Relaxed point defects in OsRuSi3 (Pbcn)

Each is one defect in a periodic cell, named by the atoms that it adds and removes. Nearby atoms may have rearranged, and its site needn't be the most stable one. Unless it was free, the lattice is the bulk crystal's, which may come from another functional.

One interstitial Ru atom (Os16Ru17Si48, charge +3, atomic moments summing to 1 μB), loosely relaxed in r2SCAN:
81
Lattice="0 8.9355 -5.5682 0 8.9355 5.5682 11.1425 0 0" pbc="T T T"
Si 2.021 8.33 -5.065
Os 2.708 10.638 -4.272
Ru 0.001 9.106 -4.177
Ru 5.571 9.623 -4.177
Os 8.435 10.636 -4.082
Si 4.128 7.991 -3.358
Si 9.123 8.33 -3.288
Si 0.856 7.021 -3.062
Si 4.738 11.557 -3.108
Si 6.376 6.314 -2.493
Si 3.569 5.014 -2.303
Si 2.01 9.499 -2.298
Si 10.209 10.601 -2.299
Si 3.685 14.023 -2.273
Si 9.604 5.297 -2.206
Si 7.051 9.831 -2.215
Si 9.629 14.279 -2.198
Os 2.836 2.781 -1.488
Os 2.735 7.25 -1.463
Os 2.852 11.751 -1.474
Ru 0.028 12.683 -1.488
Ru 5.545 4.096 -1.392
Ru 5.566 8.237 -1.395
Ru 0.004 8.583 -1.394
Ru 5.598 13.031 -1.394
Os 8.29 2.816 -1.312
Ru 11.115 3.747 -1.297
Os 8.391 7.246 -1.317
Os 8.308 11.716 -1.298
Si 1.513 5.345 -0.587
Si 4.115 9.862 -0.59
Si 1.539 14.233 -0.579
Si 0.934 1.666 -0.486
Si 7.457 5.088 -0.512
Si 7.573 13.95 -0.481
Si 9.104 9.435 -0.428
Si 4.738 6.295 -0.338
Si 0.859 10.784 -0.322
Si 4.768 15.25 -0.293
Si 6.405 2.621 0.323
Si 10.297 7.163 0.333
Si 6.395 11.558 0.332
Si 10.288 15.957 0.277
Si 3.645 3.885 0.434
Si 9.406 3.92 0.542
Si 2.008 8.389 0.48
Si 3.588 12.83 0.495
Si 7.005 7.984 0.587
Si 9.672 12.475 0.57
Si 7.021 16.933 0.573
Os 2.836 6.109 1.324
Os 2.741 10.614 1.303
Os 2.849 15.06 1.318
Ru 0 2.661 1.391
Ru 5.572 4.84 1.391
Ru 0 5.299 1.392
Ru 0 9.309 1.392
Ru 5.571 9.617 1.391
Ru 5.572 13.751 1.392
Ru 0.001 14.06 1.391
Os 8.307 6.108 1.46
Os 8.402 10.613 1.48
Os 8.294 15.061 1.465
Si 1.736 3.919 2.241
Si 4.14 7.983 2.196
Si 1.472 12.477 2.213
Si 7.498 3.884 2.349
Si 9.134 8.389 2.304
Si 7.556 12.83 2.287
Si 0.845 7.162 2.451
Si 4.748 11.558 2.451
Si 6.406 6.295 3.122
Si 10.284 10.784 3.104
Si 2.04 9.435 3.211
Si 7.024 9.865 3.372
Os 2.752 7.247 4.1
Os 8.408 7.249 4.247
Ru 5.577 8.238 4.178
Ru 11.139 8.583 4.177
Si 4.09 9.829 4.998
Si 9.133 9.499 5.079

One interstitial Ru atom (Os16Ru17Si48, charge +1, atomic moments summing to 0.9 μB), relaxed in r2SCAN:
81
Lattice="0 8.9355 -5.5682 0 8.9355 5.5682 11.1425 0 0" pbc="T T T"
Si 2.032 8.336 -5.056
Si 7.046 8.02 -4.994
Os 2.756 10.623 -4.263
Ru 0 9.028 -4.177
Ru 5.571 9.622 -4.177
Os 8.386 10.621 -4.09
Si 4.104 8.013 -3.359
Si 9.112 8.336 -3.296
Si 0.836 7.044 -3.089
Si 4.747 11.558 -3.106
Si 6.375 6.31 -2.499
Si 10.241 10.594 -2.37
Si 3.556 5.007 -2.293
Si 1.989 9.494 -2.322
Si 3.681 14.019 -2.268
Si 9.631 5.328 -2.213
Si 7.052 9.817 -2.212
Si 9.647 14.289 -2.205
Os 2.831 2.77 -1.477
Os 2.737 7.246 -1.464
Os 2.863 11.742 -1.471
Ru 0.034 12.688 -1.469
Ru 5.539 4.095 -1.39
Ru 5.565 8.229 -1.395
Ru 0.013 8.594 -1.369
Ru 5.604 13.03 -1.395
Os 8.28 2.807 -1.315
Ru 11.109 3.753 -1.316
Os 8.39 7.249 -1.322
Os 8.312 11.705 -1.308
Si 1.495 5.355 -0.579
Si 4.096 9.836 -0.592
Si 1.512 14.263 -0.572
Si 7.461 5.084 -0.517
Si 9.12 9.453 -0.453
Si 7.587 13.943 -0.491
Si 0.901 1.659 -0.415
Si 4.736 6.292 -0.335
Si 0.86 10.777 -0.337
Si 4.77 15.245 -0.287
Si 6.395 2.623 0.321
Si 10.292 7.174 0.333
Si 6.398 11.558 0.33
Si 10.307 15.979 0.303
Si 3.631 3.883 0.448
Si 9.405 3.915 0.544
Si 1.992 8.388 0.47
Si 3.577 12.827 0.499
Si 7.03 8.013 0.585
Si 9.692 12.448 0.558
Os 2.843 6.119 1.327
Os 2.743 10.604 1.31
Os 2.855 15.051 1.322
Ru 11.141 2.718 1.391
Ru 5.572 4.838 1.391
Ru 0.001 5.336 1.392
Ru 0 9.325 1.392
Ru 5.571 9.62 1.391
Ru 5.572 13.739 1.391
Ru 0 14.042 1.391
Os 8.301 6.118 1.457
Os 8.4 10.604 1.473
Os 8.288 15.052 1.462
Si 1.737 3.913 2.238
Si 4.115 8.012 2.199
Si 1.452 12.45 2.224
Si 7.512 3.883 2.335
Si 9.151 8.388 2.314
Si 7.567 12.828 2.284
Si 0.851 7.174 2.451
Si 4.745 11.558 2.453
Si 6.408 6.292 3.119
Si 10.284 10.778 3.119
Si 2.023 9.453 3.236
Si 7.044 9.839 3.375
Os 2.753 7.25 4.105
Os 8.407 7.245 4.247
Ru 5.578 8.229 4.178
Ru 11.131 8.594 4.152
Si 4.089 9.815 4.996
Si 9.155 9.494 5.104

One interstitial Ru atom (Os16Ru17Si48, charge +5, atomic moments summing to 1 μB), loosely relaxed in r2SCAN:
81
Lattice="0 8.9355 -5.5682 0 8.9355 5.5682 11.1425 0 0" pbc="T T T"
Si 2.016 8.332 -5.059
Os 2.678 10.651 -4.273
Ru 0 9.187 -4.177
Ru 5.571 9.623 -4.177
Os 8.465 10.65 -4.081
Si 4.142 7.979 -3.357
Si 9.128 8.332 -3.293
Si 0.854 7.013 -3.066
Si 4.741 11.551 -3.102
Si 6.377 6.322 -2.499
Si 3.581 5.018 -2.314
Si 2.038 9.5 -2.276
Si 10.199 10.609 -2.26
Si 3.707 14.041 -2.268
Si 9.599 5.292 -2.206
Si 7.054 9.838 -2.218
Si 9.596 14.252 -2.173
Os 2.831 2.79 -1.491
Os 2.733 7.249 -1.464
Os 2.858 11.747 -1.468
Ru 0.033 12.683 -1.509
Ru 5.543 4.094 -1.393
Ru 5.57 8.24 -1.396
Ru 0.006 8.58 -1.413
Ru 5.6 13.029 -1.392
Os 8.285 2.812 -1.317
Ru 11.11 3.747 -1.276
Os 8.398 7.246 -1.317
Os 8.312 11.725 -1.294
Si 1.546 5.318 -0.612
Si 4.132 9.869 -0.585
Si 1.544 14.228 -0.579
Si 0.944 1.673 -0.526
Si 7.436 5.105 -0.517
Si 7.561 13.953 -0.47
Si 9.094 9.423 -0.421
Si 4.738 6.297 -0.341
Si 0.866 10.787 -0.312
Si 4.767 15.258 -0.286
Si 6.402 2.615 0.317
Si 10.311 7.148 0.321
Si 6.393 11.553 0.334
Si 10.29 15.949 0.281
Si 3.657 3.883 0.426
Si 9.35 3.932 0.507
Si 2.018 8.39 0.482
Si 3.592 12.831 0.498
Si 7.004 7.973 0.586
Si 9.66 12.486 0.577
Si 7.006 16.92 0.571
Os 2.81 6.097 1.322
Os 2.74 10.613 1.303
Os 2.843 15.066 1.317
Ru 0 2.681 1.392
Ru 5.572 4.845 1.391
Ru 0 5.239 1.392
Ru 0 9.29 1.391
Ru 5.571 9.607 1.391
Ru 5.572 13.755 1.392
Ru 0.001 14.057 1.392
Os 8.333 6.097 1.461
Os 8.403 10.613 1.479
Os 8.3 15.067 1.467
Si 4.141 7.972 2.197
Si 1.484 12.487 2.206
Si 1.793 3.932 2.276
Si 9.125 8.39 2.302
Si 7.552 12.832 2.285
Si 7.486 3.883 2.358
Si 4.75 11.553 2.449
Si 0.832 7.148 2.462
Si 6.405 6.297 3.125
Si 10.277 10.787 3.095
Si 2.049 9.424 3.203
Si 7.009 9.872 3.368
Os 2.746 7.246 4.101
Os 8.41 7.248 4.247
Ru 5.573 8.24 4.179
Ru 11.137 8.58 4.196
Si 4.088 9.836 5.002
Si 9.106 9.5 5.058

One interstitial Ru atom (Os16Ru17Si48, charge -1, atomic moments summing to 0.9 μB), loosely relaxed in r2SCAN:
81
Lattice="0 8.9355 -5.5682 0 8.9355 5.5682 11.1425 0 0" pbc="T T T"
Si 2.032 8.346 -5.064
Si 7.103 8.073 -4.985
Os 2.806 10.597 -4.263
Ru 0.001 9.02 -4.177
Ru 5.571 9.619 -4.177
Os 8.337 10.596 -4.09
Si 4.041 8.072 -3.368
Si 9.112 8.346 -3.289
Si 0.829 7.056 -3.123
Si 4.756 11.566 -3.12
Si 6.371 6.305 -2.512
Si 10.261 10.629 -2.369
Si 3.537 4.992 -2.28
Si 1.954 9.502 -2.343
Si 3.658 14.001 -2.254
Si 9.701 5.4 -2.211
Si 7.036 9.799 -2.202
Os 2.858 2.737 -1.486
Os 2.729 7.247 -1.466
Os 2.867 11.72 -1.476
Ru 11.133 3.77 -1.39
Ru 5.545 4.091 -1.391
Ru 5.557 8.212 -1.396
Ru 0.002 8.584 -1.366
Ru 0.011 12.706 -1.395
Ru 5.598 13.027 -1.394
Os 8.276 2.784 -1.309
Os 8.386 7.248 -1.321
Os 8.286 11.673 -1.299
Si 1.37 5.471 -0.591
Si 4.092 9.822 -0.596
Si 1.442 14.336 -0.575
Si 7.486 5.066 -0.531
Si 9.113 9.453 -0.464
Si 7.606 13.928 -0.505
Si 0.882 1.694 -0.416
Si 4.728 6.266 -0.348
Si 0.852 10.772 -0.335
Si 4.773 15.24 -0.273
Si 6.387 2.631 0.335
Si 6.396 11.555 0.341
Si 10.314 15.991 0.338
Si 3.603 3.883 0.444
Si 10.28 7.181 0.351
Si 2.007 8.39 0.472
Si 3.565 12.829 0.486
Si 9.405 3.879 0.562
Si 7.009 7.979 0.586
Si 9.672 12.455 0.559
Os 2.846 6.106 1.322
Os 2.743 10.596 1.306
Os 2.853 15.041 1.322
Ru 0 2.713 1.392
Ru 5.571 4.826 1.391
Ru 0 5.351 1.391
Ru 0 9.308 1.391
Ru 5.571 9.604 1.392
Ru 5.572 13.723 1.392
Ru 0 14.033 1.391
Os 8.297 6.107 1.461
Os 8.4 10.596 1.477
Os 8.29 15.041 1.461
Si 1.738 3.879 2.221
Si 4.135 7.977 2.197
Si 1.473 12.457 2.224
Si 7.54 3.883 2.339
Si 9.137 8.39 2.312
Si 7.578 12.829 2.297
Si 0.863 7.181 2.432
Si 4.747 11.555 2.443
Si 6.416 6.266 3.131
Si 10.291 10.772 3.118
Si 2.03 9.453 3.246
Si 9.773 5.47 3.374
Si 7.05 9.823 3.379
Os 2.757 7.248 4.105
Ru 11.141 8.584 4.149
Os 8.414 7.247 4.25
Ru 5.587 8.212 4.179
Si 4.106 9.797 4.985
Si 9.19 9.502 5.126

One interstitial Ru atom (Os16Ru17Si48, charge -3, atomic moments summing to 0.9 μB), loosely relaxed in r2SCAN:
81
Lattice="0 8.9355 -5.5682 0 8.9355 5.5682 11.1425 0 0" pbc="T T T"
Si 2.036 8.378 -5.102
Ru 0.039 9.266 -4.189
Ru 5.639 9.615 -4.159
Os 2.884 10.406 -4.203
Os 8.472 10.632 -4.102
Si 3.961 8.17 -3.356
Si 9.152 8.397 -3.292
Si 0.833 7.153 -3.187
Si 4.754 11.544 -3.092
Si 1.5 12.679 -3.01
Si 10.338 10.776 -2.454
Si 6.39 6.275 -2.421
Si 1.965 9.502 -2.27
Si 3.612 13.964 -2.294
Si 3.51 5.005 -2.249
Si 9.84 5.592 -2.207
Si 7.084 9.8 -2.21
Si 9.526 14.22 -2.129
Ru 11.081 3.753 -1.765
Os 2.9 2.69 -1.639
Os 2.684 7.244 -1.458
Ru 5.585 4.123 -1.381
Ru 5.557 8.216 -1.39
Ru 11.107 8.566 -1.404
Os 2.877 11.69 -1.423
Ru 5.569 13.036 -1.371
Os 8.289 2.774 -1.311
Os 8.388 7.3 -1.322
Os 8.299 11.743 -1.304
Ru 11.107 12.688 -1.281
Si 0.826 1.719 -0.578
Si 0.992 5.674 -0.626
Si 4.09 9.79 -0.577
Si 1.371 14.421 -0.595
Si 7.649 5.007 -0.487
Si 9.131 9.503 -0.489
Si 7.535 13.954 -0.454
Si 4.681 6.26 -0.328
Si 0.825 10.747 -0.284
Si 4.728 15.236 -0.283
Si 6.438 2.628 0.338
Si 6.396 11.568 0.33
Si 10.279 16.074 0.302
Ru 1.411 3.647 0.406
Si 3.685 3.776 0.418
Si 10.24 7.133 0.396
Si 9.967 3.447 0.498
Si 2.022 8.355 0.522
Si 3.595 12.853 0.477
Si 6.987 7.998 0.583
Si 7.002 16.897 0.6
Si 9.623 12.516 0.66
Os 2.808 6.156 1.346
Os 2.746 10.593 1.271
Ru 11.127 14.15 1.313
Os 2.835 15.055 1.314
Ru 5.548 4.793 1.419
Ru 11.106 9.242 1.362
Ru 5.566 9.62 1.393
Ru 5.588 13.754 1.403
Os 8.221 6.181 1.497
Os 8.377 10.601 1.463
Os 8.3 15.075 1.479
Ru 10.988 5.297 1.616
Si 1.56 12.574 2.086
Si 7.607 3.903 2.248
Si 4.142 7.945 2.186
Si 9.089 8.386 2.317
Si 7.585 12.864 2.328
Si 4.777 11.594 2.416
Si 0.815 7.162 2.47
Si 10.267 10.731 3.036
Si 6.373 6.265 3.132
Si 2.036 9.439 3.208
Si 6.999 9.862 3.381
Os 2.729 7.245 4.102
Ru 5.558 8.215 4.179
Ru 11.108 8.605 4.158
Os 8.37 7.258 4.277
Si 4.104 9.824 4.972
Si 9.096 9.496 5.061

One interstitial Os atom (Os17Ru16Si48, charge +2), loosely relaxed in r2SCAN:
81
Lattice="0 8.9355 -5.5682 0 8.9355 5.5682 11.1425 0 0" pbc="T T T"
Si 2.023 8.324 -5.067
Os 2.709 10.629 -4.265
Ru -0.001 9.021 -4.176
Ru 5.57 9.621 -4.177
Os 8.432 10.625 -4.088
Si 4.118 7.997 -3.359
Si 9.118 8.323 -3.286
Si 0.853 7.033 -3.061
Si 4.735 11.554 -3.108
Si 6.373 6.31 -2.497
Si 3.563 5.007 -2.296
Si 1.997 9.494 -2.302
Si 10.242 10.585 -2.339
Si 3.687 14.021 -2.267
Si 9.628 5.328 -2.212
Si 7.053 9.827 -2.217
Si 9.64 14.288 -2.2
Os 2.828 2.77 -1.482
Os 2.743 7.247 -1.462
Os 2.86 11.744 -1.472
Ru 0.032 12.692 -1.467
Ru 5.539 4.091 -1.389
Ru 5.569 8.232 -1.395
Ru 0.013 8.59 -1.369
Ru 5.604 13.027 -1.397
Os 8.282 2.808 -1.313
Ru 11.111 3.758 -1.319
Os 8.389 7.248 -1.318
Os 8.316 11.706 -1.303
Si 1.504 5.354 -0.585
Si 4.101 9.839 -0.591
Si 1.516 14.263 -0.574
Si 7.452 5.087 -0.517
Si 7.58 13.943 -0.488
Si 0.901 1.653 -0.445
Si 9.117 9.446 -0.442
Si 4.741 6.293 -0.332
Si 0.86 10.786 -0.324
Si 4.771 15.245 -0.29
Si 6.407 2.618 0.323
Si 10.29 7.176 0.337
Si 6.397 11.557 0.33
Si 10.291 15.969 0.277
Si 3.635 3.881 0.437
Si 9.412 3.94 0.52
Si 1.995 8.39 0.472
Si 3.582 12.827 0.496
Si 7.03 8.012 0.587
Si 9.68 12.467 0.567
Si 7.033 16.944 0.572
Os 2.842 6.111 1.326
Os 2.744 10.608 1.308
Os 2.855 15.051 1.32
Os 11.137 2.7 1.39
Ru 5.572 4.83 1.391
Ru 0.003 5.332 1.392
Ru 0 9.323 1.392
Ru 5.572 9.619 1.391
Ru 5.571 13.743 1.391
Ru 0.001 14.06 1.391
Os 8.303 6.11 1.458
Os 8.399 10.607 1.475
Os 8.288 15.052 1.464
Si 4.116 8.01 2.196
Si 1.465 12.469 2.217
Si 1.73 3.932 2.258
Si 7.509 3.88 2.346
Si 9.148 8.39 2.313
Si 7.561 12.828 2.287
Si 0.854 7.177 2.449
Si 4.747 11.557 2.452
Si 6.403 6.293 3.116
Si 10.283 10.786 3.107
Si 2.026 9.448 3.225
Si 7.038 9.843 3.374
Os 2.755 7.249 4.102
Os 8.402 7.245 4.245
Ru 5.575 8.232 4.179
Ru 11.132 8.591 4.153
Si 4.087 9.823 5.001
Si 9.149 9.494 5.084

One interstitial Os atom (Os17Ru16Si48, charge +4, atomic moments summing to 2 μB), loosely relaxed in r2SCAN:
81
Lattice="0 8.9355 -5.5682 0 8.9355 5.5682 11.1425 0 0" pbc="T T T"
Si 2.015 8.329 -5.062
Os 2.678 10.649 -4.266
Ru 0 9.135 -4.177
Ru 5.571 9.622 -4.177
Os 8.465 10.648 -4.088
Si 4.136 7.983 -3.353
Si 9.129 8.329 -3.29
Si 0.849 7.026 -3.067
Si 4.738 11.548 -3.1
Si 6.374 6.322 -2.506
Si 3.571 5.012 -2.309
Si 2.027 9.495 -2.278
Si 10.23 10.604 -2.289
Si 3.714 14.043 -2.264
Si 9.613 5.313 -2.214
Si 7.064 9.829 -2.221
Si 9.605 14.252 -2.176
Os 2.822 2.782 -1.486
Os 2.737 7.245 -1.461
Os 2.865 11.742 -1.461
Ru 0.04 12.687 -1.481
Ru 5.536 4.091 -1.391
Ru 5.571 8.237 -1.396
Ru 0.011 8.58 -1.395
Ru 5.607 13.026 -1.395
Os 8.277 2.807 -1.324
Ru 11.103 3.751 -1.304
Os 8.394 7.249 -1.32
Os 8.322 11.718 -1.299
Si 1.537 5.318 -0.609
Si 4.129 9.862 -0.585
Si 1.531 14.249 -0.571
Si 0.913 1.669 -0.497
Si 7.429 5.107 -0.52
Si 7.571 13.947 -0.476
Si 9.106 9.433 -0.43
Si 4.737 6.294 -0.341
Si 0.865 10.784 -0.311
Si 4.77 15.257 -0.28
Si 6.404 2.613 0.315
Si 10.305 7.157 0.32
Si 6.396 11.552 0.332
Si 10.294 15.961 0.282
Si 3.649 3.88 0.429
Si 9.354 3.947 0.481
Si 2.009 8.389 0.478
Si 3.585 12.83 0.504
Si 7.013 7.984 0.586
Si 9.676 12.471 0.576
Si 7.012 16.923 0.567
Os 2.816 6.1 1.326
Os 2.743 10.609 1.308
Os 2.848 15.064 1.32
Os 0 2.72 1.392
Ru 5.572 4.84 1.391
Ru 0.001 5.261 1.392
Ru 0 9.299 1.392
Ru 5.571 9.608 1.391
Ru 5.572 13.75 1.392
Ru 0 14.059 1.391
Os 8.327 6.1 1.458
Os 8.4 10.609 1.475
Os 8.296 15.064 1.464
Si 4.131 7.983 2.197
Si 1.469 12.472 2.207
Si 1.789 3.946 2.302
Si 9.134 8.389 2.306
Si 7.559 12.831 2.279
Si 7.495 3.88 2.354
Si 0.838 7.157 2.464
Si 4.747 11.552 2.451
Si 6.407 6.294 3.125
Si 10.278 10.784 3.094
Si 2.037 9.433 3.213
Si 7.011 9.865 3.368
Os 2.75 7.249 4.103
Os 8.406 7.244 4.244
Ru 5.572 8.237 4.179
Ru 11.133 8.58 4.179
Si 4.078 9.827 5.005
Si 9.116 9.496 5.06

One interstitial Os atom (Os17Ru16Si48, charge -2), loosely relaxed in r2SCAN:
81
Lattice="0 8.9355 -5.5682 0 8.9355 5.5682 11.1425 0 0" pbc="T T T"
Si 2.03 8.345 -5.072
Si 7.114 8.08 -4.981
Os 2.813 10.591 -4.268
Ru 0.002 8.998 -4.178
Ru 5.571 9.615 -4.177
Os 8.33 10.592 -4.086
Si 4.03 8.078 -3.372
Si 9.116 8.347 -3.281
Si 0.834 7.053 -3.13
Si 4.753 11.566 -3.126
Si 6.372 6.3 -2.512
Si 1.939 9.507 -2.353
Si 3.527 4.986 -2.273
Si 10.289 10.652 -2.334
Si 3.651 13.995 -2.256
Si 9.737 5.438 -2.205
Si 7.036 9.79 -2.201
Os 2.867 2.723 -1.496
Ru 0.012 3.78 -1.467
Os 2.728 7.248 -1.471
Os 2.867 11.713 -1.477
Ru 5.548 4.09 -1.391
Ru 5.554 8.205 -1.395
Ru 0 8.579 -1.363
Ru 5.595 13.025 -1.394
Os 8.276 2.778 -1.308
Os 8.382 7.249 -1.315
Os 8.276 11.659 -1.289
Ru 11.131 12.716 -1.318
Si 1.303 5.518 -0.606
Si 4.089 9.814 -0.601
Si 1.405 14.375 -0.58
Si 0.854 1.715 -0.451
Si 7.493 5.06 -0.529
Si 9.11 9.45 -0.461
Si 7.615 13.922 -0.511
Si 4.723 6.257 -0.35
Si 0.85 10.769 -0.329
Si 4.772 15.236 -0.272
Si 6.389 2.631 0.341
Si 6.393 11.555 0.344
Si 10.31 15.988 0.345
Si 3.589 3.881 0.438
Si 10.277 7.187 0.367
Si 2.01 8.391 0.466
Si 3.564 12.83 0.478
Si 9.419 3.876 0.553
Si 7.01 7.973 0.594
Si 9.659 12.46 0.58
Os 2.846 6.1 1.315
Os 2.748 10.59 1.301
Os 2.857 15.035 1.319
Os 0.001 2.696 1.392
Ru 5.571 4.818 1.392
Ru 0 5.368 1.391
Ru 0 9.303 1.391
Ru 5.571 9.601 1.392
Ru 5.572 13.718 1.392
Ru 0.001 14.035 1.392
Os 8.297 6.1 1.468
Os 8.395 10.59 1.482
Os 8.287 15.037 1.465
Si 1.724 3.878 2.231
Si 4.136 7.97 2.189
Si 1.486 12.461 2.204
Si 7.554 3.882 2.346
Si 9.134 8.391 2.318
Si 7.581 12.831 2.304
Si 0.865 7.186 2.415
Si 4.749 11.555 2.44
Si 6.421 6.257 3.133
Si 10.293 10.769 3.112
Si 2.033 9.45 3.244
Si 9.839 5.517 3.388
Si 7.053 9.815 3.384
Os 2.761 7.249 4.098
Ru 0 8.579 4.144
Ru 5.589 8.205 4.178
Os 8.415 7.248 4.255
Si 4.104 9.787 4.983
Si 9.205 9.506 5.137

One interstitial Os atom (Os17Ru16Si48, charge -4), loosely relaxed in r2SCAN:
81
Lattice="0 8.9355 -5.5682 0 8.9355 5.5682 11.1425 0 0" pbc="T T T"
Si 2.047 8.391 -5.093
Ru 0.038 9.251 -4.179
Ru 5.645 9.614 -4.147
Os 2.902 10.376 -4.139
Os 8.477 10.628 -4.096
Si 3.952 8.175 -3.347
Si 9.147 8.394 -3.293
Si 0.835 7.153 -3.191
Si 4.757 11.546 -3.08
Si 1.503 12.673 -2.994
Si 10.34 10.772 -2.453
Si 6.392 6.271 -2.413
Si 3.516 5.015 -2.262
Si 3.613 13.968 -2.295
Si 9.868 5.611 -2.208
Si 1.962 9.488 -2.241
Si 7.086 9.798 -2.21
Si 9.517 14.214 -2.115
Ru 11.096 3.75 -1.814
Os 2.68 7.229 -1.452
Ru 5.591 4.119 -1.385
Ru 5.56 8.211 -1.384
Ru 11.1 8.554 -1.4
Os 2.882 11.688 -1.414
Ru 5.571 13.045 -1.364
Os 8.292 2.775 -1.307
Os 8.388 7.298 -1.319
Os 8.297 11.745 -1.3
Ru 11.106 12.683 -1.271
Si 0.844 1.699 -0.606
Si 0.978 5.664 -0.627
Si 4.097 9.789 -0.579
Si 1.355 14.444 -0.609
Si 7.652 5.004 -0.482
Si 9.13 9.499 -0.485
Si 7.537 13.958 -0.452
Si 4.676 6.249 -0.325
Si 0.821 10.742 -0.283
Si 4.724 15.248 -0.281
Si 6.442 2.622 0.341
Si 6.399 11.573 0.33
Si 10.276 16.088 0.301
Os 1.396 3.612 0.404
Si 3.688 3.724 0.415
Si 10.236 7.12 0.409
Si 9.999 3.437 0.482
Si 2.022 8.349 0.526
Si 3.603 12.863 0.468
Si 6.98 7.994 0.587
Si 6.99 16.892 0.601
Si 9.628 12.513 0.67
Os 2.749 10.589 1.25
Os 2.829 6.171 1.345
Ru 11.125 14.163 1.295
Os 2.837 15.062 1.306
Ru 5.543 4.784 1.422
Ru 11.097 9.235 1.352
Ru 5.569 9.625 1.392
Ru 5.593 13.76 1.404
Os 8.209 6.185 1.505
Os 8.375 10.601 1.465
Os 8.298 15.077 1.482
Ru 10.967 5.289 1.645
Si 1.571 12.593 2.039
Si 7.612 3.903 2.243
Si 4.144 7.954 2.186
Si 9.086 8.385 2.321
Si 7.59 12.866 2.333
Si 4.777 11.604 2.402
Si 0.823 7.159 2.456
Si 10.269 10.728 3.028
Si 6.362 6.273 3.136
Si 2.045 9.449 3.198
Si 6.992 9.87 3.387
Os 2.883 11.674 3.86
Os 2.728 7.254 4.101
Ru 5.544 8.232 4.186
Ru 11.108 8.606 4.15
Os 8.363 7.261 4.282
Si 4.058 9.856 4.98
Si 9.1 9.498 5.064

One interstitial Os atom (Os17Ru16Si48, charge +3, atomic moments summing to 1 μB), loosely relaxed in r2SCAN:
81
Lattice="0 8.9355 -5.5682 0 8.9355 5.5682 11.1425 0 0" pbc="T T T"
Si 2.023 8.327 -5.065
Os 2.709 10.629 -4.272
Ru 0.001 9.096 -4.177
Ru 5.571 9.622 -4.176
Os 8.433 10.627 -4.082
Si 4.125 7.994 -3.358
Si 9.121 8.327 -3.287
Si 0.857 7.019 -3.059
Si 4.736 11.555 -3.109
Si 6.375 6.315 -2.495
Si 3.569 5.012 -2.302
Si 2.013 9.496 -2.293
Si 10.208 10.598 -2.294
Si 3.689 14.024 -2.271
Si 9.606 5.3 -2.206
Si 7.049 9.829 -2.214
Si 9.634 14.287 -2.198
Os 2.836 2.777 -1.488
Os 2.736 7.249 -1.463
Os 2.853 11.752 -1.475
Ru 0.027 12.685 -1.487
Ru 5.544 4.094 -1.391
Ru 5.565 8.236 -1.395
Ru 0.004 8.584 -1.394
Ru 5.599 13.03 -1.394
Os 8.289 2.816 -1.311
Ru 11.116 3.75 -1.298
Os 8.39 7.246 -1.316
Os 8.307 11.713 -1.297
Si 1.508 5.353 -0.587
Si 4.119 9.866 -0.59
Si 1.537 14.236 -0.58
Si 0.935 1.663 -0.491
Si 7.453 5.089 -0.513
Si 7.574 13.948 -0.482
Si 9.101 9.433 -0.426
Si 4.738 6.292 -0.339
Si 0.861 10.785 -0.322
Si 4.769 15.251 -0.29
Si 6.406 2.62 0.324
Si 10.293 7.169 0.332
Si 6.395 11.558 0.333
Si 10.287 15.954 0.274
Si 3.643 3.882 0.432
Si 9.404 3.929 0.54
Si 2.01 8.391 0.48
Si 3.587 12.83 0.495
Si 7.002 7.981 0.588
Si 9.671 12.476 0.57
Si 7.024 16.937 0.573
Os 2.838 6.107 1.324
Os 2.742 10.614 1.303
Os 2.85 15.058 1.318
Os 0 2.666 1.391
Ru 5.572 4.836 1.391
Ru 0.001 5.318 1.391
Ru 0 9.312 1.391
Ru 5.571 9.616 1.391
Ru 5.572 13.75 1.392
Ru 0 14.061 1.392
Os 8.305 6.107 1.46
Os 8.401 10.614 1.48
Os 8.293 15.059 1.465
Si 1.739 3.928 2.243
Si 4.143 7.98 2.196
Si 1.473 12.478 2.213
Si 9.133 8.391 2.304
Si 7.556 12.83 2.288
Si 7.5 3.882 2.351
Si 4.748 11.558 2.45
Si 0.85 7.169 2.452
Si 6.406 6.292 3.122
Si 10.282 10.785 3.105
Si 2.042 9.433 3.209
Si 7.02 9.869 3.372
Os 2.754 7.247 4.1
Os 8.408 7.248 4.246
Ru 5.578 8.236 4.178
Ru 11.139 8.584 4.177
Si 4.092 9.827 4.998
Si 9.13 9.497 5.074
